Relaxed structures: P6/mmm TiB2(10-11) on Fm-3m MgO(100)

6 cells of TiB2(10-11) on 9 of MgO(100), with [2-1-1-3] along [011]; the film is strained by +4.3% and +0.2% in the plane and −0.3% along its normal. The learned potential PET-MAD placed the film on the substrate, for up to three pairs of terminations. DFT then relaxed up to 6 Å on each side of the interface, with the rest of the substrate held and the rest of the film rigid, and the same atoms of each slab alone.

The interface (72 B, 81 Mg, 81 O and 36 Ti atoms), relaxed in r2SCAN+rVV10:
270
Lattice="-8.8772 0 0 -2.9591 -8.8772 0 0 0 43.2" pbc="T T F"
O -10.359 -7.398 6.751
O -7.4 -7.398 6.751
O -4.441 -7.398 6.751
Mg -8.88 -5.918 6.767
Mg -5.921 -5.918 6.767
Mg -2.962 -5.918 6.767
O -7.4 -4.439 6.751
O -4.441 -4.439 6.751
O -1.482 -4.439 6.751
Mg -8.88 -2.959 6.767
Mg -5.921 -2.959 6.767
Mg -2.962 -2.959 6.767
O -7.4 -1.48 6.751
O -4.441 -1.48 6.751
O -1.482 -1.48 6.751
Mg -5.921 0 6.767
Mg -2.962 0 6.767
Mg -0.003 0 6.767
Mg -10.359 -7.398 8.855
Mg -7.4 -7.398 8.855
Mg -4.441 -7.398 8.855
O -8.88 -5.919 8.874
O -5.921 -5.919 8.874
O -2.962 -5.919 8.874
Mg -7.4 -4.439 8.855
Mg -4.441 -4.439 8.855
Mg -1.482 -4.439 8.855
O -8.88 -2.96 8.874
O -5.921 -2.96 8.874
O -2.962 -2.96 8.874
Mg -7.4 -1.48 8.855
Mg -4.441 -1.48 8.855
Mg -1.482 -1.48 8.855
O -5.921 -0.001 8.874
O -2.962 -0.001 8.874
O -0.003 -0.001 8.874
Mg -8.879 -5.918 10.95
Mg -5.92 -5.918 10.95
Mg -2.961 -5.918 10.95
Mg -8.879 -2.959 10.95
Mg -5.92 -2.959 10.95
Mg -2.961 -2.959 10.95
Mg -5.92 0 10.95
Mg -2.961 0 10.95
Mg -0.002 0 10.95
O -10.358 -7.398 10.967
O -7.4 -7.398 10.967
O -4.44 -7.398 10.967
O -7.4 -4.439 10.967
O -4.44 -4.439 10.967
O -1.481 -4.439 10.967
O -7.4 -1.48 10.967
O -4.44 -1.48 10.967
O -1.481 -1.48 10.967
Mg -10.357 -7.398 13.05
Mg -7.398 -7.398 13.05
Mg -4.439 -7.398 13.05
O -8.877 -5.918 13.05
O -5.918 -5.918 13.05
O -2.959 -5.918 13.05
Mg -7.398 -4.439 13.05
Mg -4.439 -4.439 13.05
Mg -1.48 -4.439 13.05
O -8.877 -2.959 13.05
O -5.918 -2.959 13.05
O -2.959 -2.959 13.05
Mg -7.398 -1.48 13.05
Mg -4.439 -1.48 13.05
Mg -1.48 -1.48 13.05
O -5.918 0 13.05
O -2.959 0 13.05
O 0 0 13.05
O -10.357 -7.398 15.142
O -7.398 -7.398 15.142
O -4.439 -7.398 15.142
Mg -8.877 -5.918 15.142
Mg -5.918 -5.918 15.142
Mg -2.959 -5.918 15.142
O -7.398 -4.439 15.142
O -4.439 -4.439 15.142
O -1.48 -4.439 15.142
Mg -8.877 -2.959 15.142
Mg -5.918 -2.959 15.142
Mg -2.959 -2.959 15.142
O -7.398 -1.48 15.142
O -4.439 -1.48 15.142
O -1.48 -1.48 15.142
Mg -5.918 0 15.142
Mg -2.959 0 15.142
Mg 0 0 15.142
Mg -10.357 -7.398 17.235
Mg -7.398 -7.398 17.235
Mg -4.439 -7.398 17.235
O -8.877 -5.918 17.235
O -5.918 -5.918 17.235
O -2.959 -5.918 17.235
Mg -7.398 -4.439 17.235
Mg -4.439 -4.439 17.235
Mg -1.48 -4.439 17.235
O -8.877 -2.959 17.235
O -5.918 -2.959 17.235
O -2.959 -2.959 17.235
Mg -7.398 -1.48 17.235
Mg -4.439 -1.48 17.235
Mg -1.48 -1.48 17.235
O -5.918 0 17.235
O -2.959 0 17.235
O 0 0 17.235
Mg -8.873 -8.871 19.339
O -10.351 -7.393 19.336
O -7.4 -7.401 19.339
O -4.442 -7.4 19.326
Mg -8.878 -5.92 19.341
Mg -5.922 -5.92 19.328
Mg -2.954 -5.914 19.332
O -10.355 -4.438 19.339
O -7.404 -4.442 19.332
O -4.434 -4.435 19.33
Mg -8.882 -2.964 19.335
Mg -5.915 -2.956 19.328
Mg -2.957 -2.953 19.342
O -7.397 -1.478 19.326
O -4.435 -1.476 19.34
O -1.485 -1.484 19.339
Mg -2.962 -0.008 19.34
Mg -0.001 -0.001 19.326
Mg -10.362 -7.385 21.448
Mg -7.392 -7.403 21.447
Mg -4.439 -7.406 21.4
O -5.935 -5.942 21.399
O -2.939 -5.887 21.42
Mg -7.394 -4.45 21.43
Mg -4.441 -4.427 21.416
Mg -1.48 -4.436 21.446
O -8.899 -2.992 21.441
O -5.909 -2.941 21.392
Mg -7.401 -1.478 21.398
O -0.004 -0.004 21.383
O -8.855 -8.846 21.463
O -8.88 -5.925 21.5
O -2.946 -2.944 21.492
Mg -4.445 -1.471 21.461
Mg -1.472 -1.492 21.459
O -2.978 -0.025 21.481
O -4.425 -7.401 23.39
O -4.48 -4.42 23.434
O -7.416 -1.469 23.386
Mg -11.832 -8.874 23.461
O -10.423 -7.379 23.545
Mg -5.859 -5.929 23.486
Mg -3.021 -5.902 23.528
O -7.34 -4.455 23.476
Mg -5.958 -2.944 23.483
Mg -8.947 -8.868 23.592
Mg -8.801 -2.978 23.57
Mg -3.006 -2.953 23.645
O -1.391 -1.495 23.622
Mg -2.894 -0.021 23.639
Mg -8.866 -5.922 23.668
O -4.512 -1.467 23.695
O -7.325 -7.395 23.782
O -1.496 -4.432 23.801
B -3.843 -5.338 25.944
B -7.306 -2.355 25.917
B -9.275 -8.303 26
B -4.843 -8.266 25.969
Ti -7.24 -7.373 26.021
B -8.308 -5.314 26.03
Ti -1.762 -4.439 26.038
B -2.877 -2.372 26.037
Ti -5.188 -1.488 26.118
Ti -0.842 -1.451 26.116
Ti -2.744 -7.395 26.19
Ti -6.246 -4.42 26.186
B -4.965 -6.57 26.407
B -8.414 -3.597 26.406
B -3.955 -3.639 26.445
B -7.422 -0.671 26.425
B -2.976 -0.646 26.432
B -9.38 -6.586 26.456
B -10.468 -6.172 27.814
B -6.032 -6.18 27.812
B -9.487 -3.209 27.798
B -5.044 -3.221 27.819
B -8.496 -0.268 27.821
B -4.06 -0.246 27.797
Ti -9.258 -8.31 28.215
Ti -4.817 -8.305 28.221
Ti -3.834 -5.351 28.207
Ti -8.273 -5.348 28.226
Ti -7.284 -2.39 28.21
Ti -2.847 -2.391 28.222
B -7.051 -7.459 28.488
B -2.608 -7.466 28.503
B -6.066 -4.506 28.503
B -1.621 -4.5 28.488
B -5.072 -1.545 28.491
B -0.643 -1.544 28.494
B -8.086 -7.081 29.87
B -3.649 -7.079 29.872
B -7.101 -4.118 29.875
B -2.662 -4.123 29.867
B -6.114 -1.163 29.867
B -1.676 -1.16 29.874
Ti -10.333 -6.235 30.203
Ti -5.895 -6.242 30.2
Ti -9.346 -3.277 30.198
Ti -4.909 -3.28 30.202
Ti -8.361 -0.326 30.202
Ti -3.921 -0.315 30.199
B -9.106 -8.367 30.537
B -4.667 -8.367 30.537
B -8.12 -5.408 30.537
B -3.681 -5.408 30.537
B -7.133 -2.449 30.537
B -2.695 -2.449 30.537
B -10.155 -7.973 31.888
B -5.716 -7.973 31.888
B -9.168 -5.014 31.888
B -4.73 -5.014 31.888
B -8.182 -2.055 31.888
B -3.743 -2.055 31.888
Ti -7.951 -7.135 32.226
Ti -3.512 -7.135 32.226
Ti -6.964 -4.176 32.226
Ti -2.526 -4.176 32.226
Ti -5.978 -1.217 32.226
Ti -1.54 -1.217 32.226
B -10.189 -6.298 32.547
B -5.75 -6.298 32.547
B -9.202 -3.339 32.547
B -4.764 -3.339 32.547
B -8.216 -0.38 32.547
B -3.777 -0.38 32.547
B -7.774 -8.871 33.919
B -3.335 -8.871 33.919
B -6.788 -5.912 33.919
B -2.349 -5.912 33.919
B -5.801 -2.953 33.919
B -1.363 -2.953 33.919
Ti -10.011 -8.033 34.215
Ti -5.572 -8.033 34.215
Ti -9.024 -5.074 34.215
Ti -4.586 -5.074 34.215
Ti -8.038 -2.115 34.215
Ti -3.599 -2.115 34.215
B -7.811 -7.194 34.587
B -3.372 -7.194 34.587
B -6.825 -4.235 34.587
B -2.386 -4.235 34.587
B -5.838 -1.276 34.587
B -1.4 -1.276 34.587
B -8.852 -6.802 36.054
B -4.414 -6.802 36.054
B -7.866 -3.843 36.054
B -3.428 -3.843 36.054
B -6.88 -0.884 36.054
B -2.441 -0.884 36.054
Ti -6.612 -5.983 36.217
Ti -2.173 -5.983 36.217
Ti -5.626 -3.024 36.217
Ti -1.187 -3.024 36.217
Ti -4.639 -0.065 36.217
Ti -0.201 -0.065 36.217
B -9.936 -8.07 36.503
B -5.497 -8.07 36.503
B -8.949 -5.111 36.503
B -4.511 -5.111 36.503
B -7.963 -2.152 36.503
B -3.524 -2.152 36.503

The strained slab of P6/mmm TiB2(10-11) alone (72 B and 36 Ti atoms), relaxed in r2SCAN+rVV10:
108
Lattice="-8.8772 0 0 -2.9591 -8.8772 0 0 0 24" pbc="T T F"
B -9.293 -8.28 6.712
B -4.855 -8.28 6.712
B -8.307 -5.321 6.712
B -3.868 -5.321 6.712
B -7.321 -2.362 6.712
B -2.882 -2.362 6.712
Ti -7.217 -7.397 6.981
Ti -2.778 -7.397 6.981
Ti -6.23 -4.438 6.981
Ti -1.792 -4.438 6.981
Ti -5.244 -1.479 6.981
Ti -0.805 -1.479 6.981
B -9.399 -6.581 7.169
B -4.961 -6.581 7.169
B -8.413 -3.622 7.169
B -3.974 -3.622 7.169
B -7.426 -0.663 7.169
B -2.988 -0.663 7.169
B -10.469 -6.179 8.597
B -6.031 -6.179 8.597
B -9.483 -3.22 8.597
B -5.044 -3.22 8.597
B -8.496 -0.261 8.597
B -4.058 -0.261 8.597
Ti -9.255 -8.308 8.999
Ti -4.817 -8.308 8.999
Ti -8.269 -5.349 8.999
Ti -3.83 -5.349 8.999
Ti -7.282 -2.39 8.999
Ti -2.844 -2.39 8.999
B -7.049 -7.465 9.288
B -2.611 -7.465 9.288
B -6.063 -4.506 9.288
B -1.624 -4.506 9.288
B -5.077 -1.547 9.288
B -0.638 -1.547 9.288
B -8.088 -7.081 10.662
B -3.65 -7.081 10.662
B -7.102 -4.122 10.662
B -2.664 -4.122 10.662
B -6.116 -1.163 10.662
B -1.677 -1.163 10.662
Ti -10.33 -6.24 10.987
Ti -5.892 -6.24 10.987
Ti -9.344 -3.281 10.987
Ti -4.905 -3.281 10.987
Ti -8.357 -0.322 10.987
Ti -3.919 -0.322 10.987
B -9.106 -8.367 11.326
B -4.668 -8.367 11.326
B -8.12 -5.408 11.326
B -3.681 -5.408 11.326
B -7.134 -2.449 11.326
B -2.695 -2.449 11.326
B -10.155 -7.974 12.677
B -5.716 -7.974 12.677
B -9.169 -5.015 12.677
B -4.73 -5.015 12.677
B -8.182 -2.056 12.677
B -3.744 -2.056 12.677
Ti -7.951 -7.136 13.014
Ti -3.513 -7.136 13.014
Ti -6.965 -4.177 13.014
Ti -2.526 -4.177 13.014
Ti -5.979 -1.218 13.014
Ti -1.54 -1.218 13.014
B -10.189 -6.298 13.336
B -5.75 -6.298 13.336
B -9.203 -3.339 13.336
B -4.764 -3.339 13.336
B -8.216 -0.38 13.336
B -3.778 -0.38 13.336
B -7.774 -8.871 14.707
B -3.336 -8.871 14.707
B -6.788 -5.912 14.707
B -2.35 -5.912 14.707
B -5.802 -2.953 14.707
B -1.363 -2.953 14.707
Ti -10.011 -8.033 15.004
Ti -5.572 -8.033 15.004
Ti -9.025 -5.074 15.004
Ti -4.586 -5.074 15.004
Ti -8.038 -2.115 15.004
Ti -3.6 -2.115 15.004
B -7.811 -7.194 15.376
B -3.373 -7.194 15.376
B -6.825 -4.235 15.376
B -2.386 -4.235 15.376
B -5.839 -1.276 15.376
B -1.4 -1.276 15.376
B -8.853 -6.802 16.843
B -4.414 -6.802 16.843
B -7.867 -3.843 16.843
B -3.428 -3.843 16.843
B -6.88 -0.884 16.843
B -2.442 -0.884 16.843
Ti -6.612 -5.983 17.006
Ti -2.174 -5.983 17.006
Ti -5.626 -3.024 17.006
Ti -1.188 -3.024 17.006
Ti -4.64 -0.065 17.006
Ti -0.201 -0.065 17.006
B -9.936 -8.071 17.292
B -5.497 -8.071 17.292
B -8.95 -5.112 17.292
B -4.511 -5.112 17.292
B -7.963 -2.153 17.292
B -3.525 -2.153 17.292
